Relaxed surfaces of LaMn2B6 (Immm)

Miller indices refer to the conventional cell with roughly a = 6.6 Å, b = 8.3 Å, c = 3.1 Å. A slab's termination, or an adsorbate's site, needn't be the most stable one. Unless it was free, the lattice is the bulk crystal's, which may come from another functional.

A (211) slab (60 B, 10 La and 20 Mn atoms), relaxed in r2SCAN:
90
Lattice="8.9086 0 0 -2.2092 8.8728 0 0 0 25.4863" pbc="T T F"
B 6.832 2.072 7.998
B -0.632 2.877 7.989
B 1.274 6.509 7.998
B 2.718 7.313 7.989
B 2.304 1.682 8.129
Mn 6.564 4.155 8.136
La 3.369 4.307 8.088
B 5.653 6.119 8.129
Mn 1.005 8.592 8.136
La 6.719 8.744 8.088
B 0.978 2.686 8.573
B 4.327 7.122 8.573
Mn 5.676 0.342 8.726
Mn 0.117 4.779 8.726
B 3.891 1.635 8.814
B 5.42 2.514 8.836
B 7.24 6.071 8.814
B -0.139 6.95 8.836
B 5.672 3.878 10.044
B 0.113 8.315 10.044
B 3.891 0.327 10.081
B 1.275 3.677 10.131
B 7.24 4.763 10.081
B 4.624 8.113 10.131
Mn 2.117 1.645 10.231
Mn 5.467 6.082 10.231
La 7.842 1.889 10.57
La 2.284 6.325 10.57
B 5.464 0.205 10.902
Mn 4.571 2.234 10.894
B -0.095 4.641 10.902
Mn -0.988 6.67 10.894
B 0.977 0.014 11.037
B 2.801 3.582 10.997
B 4.327 4.45 11.037
B 6.151 8.018 10.997
B 1.246 1.375 12.227
B 2.796 2.237 12.239
B 4.596 5.812 12.227
B 6.146 6.674 12.239
B 5.71 1.182 12.396
Mn 1.032 3.589 12.407
B 0.151 5.618 12.396
Mn 4.382 8.026 12.407
La 6.699 3.886 12.743
La 1.14 8.323 12.743
B 4.34 2.154 13.091
Mn 3.458 4.183 13.079
B -1.219 6.59 13.091
Mn -2.101 8.619 13.079
B 7.253 1.099 13.248
B 1.694 5.535 13.248
B -0.106 1.961 13.259
B 3.244 6.397 13.259
B 0.163 3.322 14.45
B 3.513 7.758 14.45
B 1.689 4.19 14.489
B 5.039 8.627 14.489
Mn 5.478 1.102 14.593
B 4.585 3.131 14.584
Mn -0.081 5.539 14.593
B -0.974 7.567 14.584
La 2.207 1.447 14.916
La 5.556 5.883 14.916
Mn 7.932 1.691 15.255
Mn 2.373 6.127 15.255
B 6.158 3.009 15.405
B 7.727 3.894 15.442
B 3.216 4.096 15.355
B 0.6 7.446 15.405
B 2.168 8.33 15.442
B 6.565 8.532 15.355
B 4.629 0.822 16.65
B 6.158 1.701 16.673
B -0.93 5.259 16.65
B 0.6 6.138 16.673
Mn 4.373 2.994 16.76
Mn -1.186 7.43 16.76
B 0.163 0.65 16.913
B 3.513 5.087 16.913
B 7.746 1.654 17.357
La 1.121 3.465 17.399
Mn 6.835 3.617 17.35
B 2.187 6.09 17.357
La 4.471 7.901 17.399
Mn 1.276 8.053 17.35
B 1.772 0.459 17.497
B 3.217 1.264 17.488
B 5.122 4.896 17.497
B 6.566 5.7 17.488

A (101) slab (48 B, 8 La and 16 Mn atoms), relaxed in r2SCAN:
72
Lattice="7.3543 0 0 0 8.338 0 0 0 26.9891" pbc="T T F"
La 0.102 0 7.722
B 4.522 0 8.36
B 0.68 4.169 8.393
B 1.202 2.586 8.585
B 1.202 5.752 8.585
B 5.105 1.529 8.653
B 5.105 6.809 8.653
Mn 2.983 1.327 9.249
Mn 2.983 7.011 9.249
Mn 6.633 2.838 9.338
Mn 6.633 5.5 9.338
B 0.929 1.645 9.98
B 4.636 2.509 9.99
B 4.636 5.829 9.99
B 0.929 6.694 9.98
B 1.526 0 10.216
B 5.222 4.169 10.253
La 2.438 4.169 10.488
La 6.095 0 10.749
B 3.134 0 11.054
B 6.83 4.169 11.073
B 3.714 1.659 11.318
B 0.048 2.512 11.335
B 0.048 5.826 11.335
B 3.714 6.679 11.318
Mn 1.67 1.303 12.062
Mn 5.345 2.861 12.072
Mn 5.345 5.477 12.072
Mn 1.67 7.035 12.062
B 3.284 2.521 12.834
B 3.284 5.817 12.834
B 6.974 1.653 12.859
B 6.974 6.685 12.859
B 0.193 0 13.13
B 3.852 4.169 13.091
La 4.654 0 13.529
La 1.024 4.169 13.461
B 1.827 0 13.898
B 5.485 4.169 13.859
B 6.058 2.516 14.13
B 6.058 5.822 14.13
B 2.394 1.648 14.155
B 2.394 6.69 14.155
Mn 0.334 1.307 14.918
Mn 4.008 2.866 14.928
Mn 4.008 5.472 14.928
Mn 0.334 7.031 14.918
B 5.63 1.657 15.655
B 1.964 2.51 15.672
B 1.964 5.828 15.672
B 5.63 6.681 15.655
B 6.203 0 15.916
B 2.544 4.169 15.935
La 6.937 4.169 16.24
La 3.24 0 16.501
B 0.457 0 16.737
B 4.152 4.169 16.773
B 1.042 1.661 16.999
B 4.749 2.525 17.009
B 4.749 5.813 17.009
B 1.042 6.677 16.999
Mn 6.4 1.331 17.652
Mn 2.696 2.842 17.741
Mn 2.696 5.496 17.741
Mn 6.4 7.007 17.652
B 0.574 2.64 18.337
B 0.574 5.698 18.337
B 4.476 1.583 18.405
B 4.476 6.755 18.405
B 4.998 0 18.597
B 1.157 4.169 18.629
La 5.576 4.169 19.267

A (301) slab (72 B, 12 La and 24 Mn atoms), relaxed in r2SCAN:
108
Lattice="8.338 0 0 0 11.5243 0 0 0 26.5037" pbc="T T F"
La 4.169 10.473 7.8
B 2.506 8.553 8.543
B 5.832 8.553 8.543
B 1.652 2.834 8.555
B 6.686 2.834 8.555
B 4.169 4.725 8.726
B 0 10.497 8.685
Mn 1.296 0.698 8.798
Mn 7.042 0.698 8.798
Mn 2.874 6.427 8.801
Mn 5.464 6.427 8.801
B 0 2.432 8.887
B 4.169 8.151 8.885
B 2.527 4.244 9.013
B 5.811 4.244 9.013
B 1.627 9.991 8.98
B 6.711 9.991 8.98
La 0 7.538 9.429
La 4.169 1.901 9.559
B 2.533 11.117 10.125
B 5.805 11.117 10.125
B 1.633 5.345 10.153
B 6.705 5.345 10.153
B 0 1.428 10.412
B 4.169 7.186 10.426
Mn 1.287 3.209 10.579
Mn 7.051 3.209 10.579
Mn 2.87 8.966 10.587
Mn 5.469 8.966 10.587
B 0 4.993 10.691
B 4.169 10.751 10.658
B 1.669 1.031 10.906
B 6.669 1.031 10.906
B 2.498 6.789 10.912
B 5.84 6.789 10.912
La 0 10.194 11.436
La 4.169 4.461 11.475
B 2.526 2.168 11.984
B 5.812 2.168 11.984
B 1.633 7.923 11.978
B 6.705 7.923 11.978
B 0 3.969 12.188
B 4.169 9.722 12.193
Mn 1.296 5.758 12.348
Mn 7.042 5.758 12.348
Mn 2.878 11.521 12.329
Mn 5.46 11.521 12.329
B 4.169 1.801 12.507
B 0 7.556 12.493
B 1.656 3.599 12.705
B 6.683 3.599 12.705
B 2.514 9.361 12.705
B 5.824 9.361 12.705
La 0 1.281 13.242
La 4.169 7.049 13.261
B 2.514 4.732 13.798
B 5.825 4.732 13.798
B 1.655 10.494 13.798
B 6.683 10.494 13.798
B 4.169 0.774 14.01
B 0 6.529 13.996
Mn 2.873 2.572 14.155
Mn 5.465 2.572 14.155
Mn 1.291 8.334 14.173
Mn 7.047 8.334 14.173
B 4.169 4.362 14.315
B 0 10.133 14.31
B 2.536 0.407 14.525
B 5.802 0.407 14.525
B 1.643 6.162 14.518
B 6.695 6.162 14.518
La 0 3.869 15.028
La 4.169 9.66 15.066
B 1.671 1.542 15.591
B 6.667 1.542 15.591
B 2.5 7.299 15.596
B 5.838 7.299 15.596
B 4.169 3.337 15.812
B 0 9.103 15.845
Mn 2.882 5.122 15.924
Mn 5.456 5.122 15.924
Mn 1.3 10.888 15.916
Mn 7.039 10.888 15.916
B 0 1.145 16.077
B 4.169 6.902 16.091
B 2.536 2.986 16.35
B 5.802 2.986 16.35
B 1.636 8.738 16.378
B 6.702 8.738 16.378
La 0 6.43 16.944
La 4.169 0.792 17.074
B 1.642 4.087 17.49
B 6.696 4.087 17.49
B 2.542 9.864 17.523
B 5.796 9.864 17.523
B 0 0.18 17.618
B 4.169 5.898 17.616
Mn 1.295 1.903 17.702
Mn 7.043 1.903 17.702
Mn 2.873 7.632 17.705
Mn 5.465 7.632 17.705
B 0 3.605 17.776
B 4.169 9.358 17.818
B 2.517 5.496 17.948
B 5.821 5.496 17.948
B 1.663 11.301 17.96
B 6.675 11.301 17.96
La 0 9.382 18.703

A (121) slab (60 B, 10 La and 20 Mn atoms), relaxed in r2SCAN with the first 30 atoms held:
90
Lattice="7.3543 0 0 2.6761 10.0858 0 0 0 26.9329" pbc="T T F"
B 8.305 4.299 11.479
B 5.966 9.342 11.479
B 7.405 2.848 12.076
B 5.065 7.891 12.076
Mn 5.347 2.13 12.511
Mn 3.008 7.173 12.511
B 3.858 0.471 12.631
B 3.727 3.562 12.562
B 1.519 5.514 12.631
B 8.743 8.605 12.562
La 1.001 0.254 12.95
La 6.016 5.297 12.95
B 5.498 0.036 13.27
B 3.29 1.989 13.339
B 3.159 5.079 13.27
B 8.305 7.032 13.339
Mn 1.67 3.421 13.39
Mn 6.685 8.464 13.39
B 6.967 2.702 13.825
B 4.628 7.745 13.825
B 6.066 1.252 14.422
B 3.727 6.295 14.422
Mn 4.009 0.534 14.857
B 2.389 1.966 14.907
Mn 1.67 5.576 14.857
B 7.405 7.009 14.907
B 7.536 3.918 14.977
B 5.197 8.961 14.977
La 4.678 3.7 15.296
La 2.339 8.743 15.296
Mn 2.917 0.253 7.999
B 1.392 1.68 8.048
Mn 7.932 5.296 7.999
B 6.407 6.723 8.048
La 3.781 3.507 8.101
B 6.575 3.669 8.06
La 8.796 8.55 8.101
B 4.236 8.712 8.06
B 8.166 3.2 8.479
B 5.827 8.243 8.479
B 0.902 0.141 8.6
B 5.917 5.184 8.6
Mn 6.633 1.616 8.705
Mn 4.294 6.658 8.705
B 4.615 0.845 9.149
B 2.276 5.888 9.149
B 1.419 4.434 9.725
B 6.435 9.477 9.725
B 7.367 0.105 10.203
Mn 6.69 3.755 10.202
B 5.028 5.148 10.203
Mn 4.351 8.797 10.202
B 5.182 2.083 10.259
B 2.843 7.126 10.259
La 2.37 1.877 10.626
La 7.386 6.92 10.626
B 6.824 1.642 10.928
B 4.485 6.685 10.928
B 4.598 3.59 10.957
Mn 2.986 5.025 11.037
B 9.613 8.633 10.957
Mn 8.001 10.068 11.037
B 1.825 3.477 15.586
B 6.84 8.52 15.586
B 1.975 0.422 15.687
Mn 7.679 1.83 15.739
B 6.99 5.464 15.687
Mn 5.339 6.873 15.739
B 5.619 1.135 16.16
B 3.28 6.178 16.16
B 2.419 4.685 16.718
B 7.434 9.728 16.718
Mn 7.719 3.985 17.124
Mn 5.38 9.028 17.124
B 1.075 0.381 17.26
B 6.091 5.424 17.26
B 6.205 2.33 17.405
B 3.866 7.373 17.405
B 5.706 3.885 17.802
B 3.367 8.928 17.802
La 3.349 1.907 17.933
La 8.364 6.95 17.933
Mn 6.39 0.237 17.976
B 7.782 1.91 18.046
Mn 4.051 5.28 17.976
B 5.443 6.953 18.046
B 2.11 4.405 18.38
B 7.126 9.448 18.38
B 1.193 3.176 18.765
B 6.208 8.219 18.765
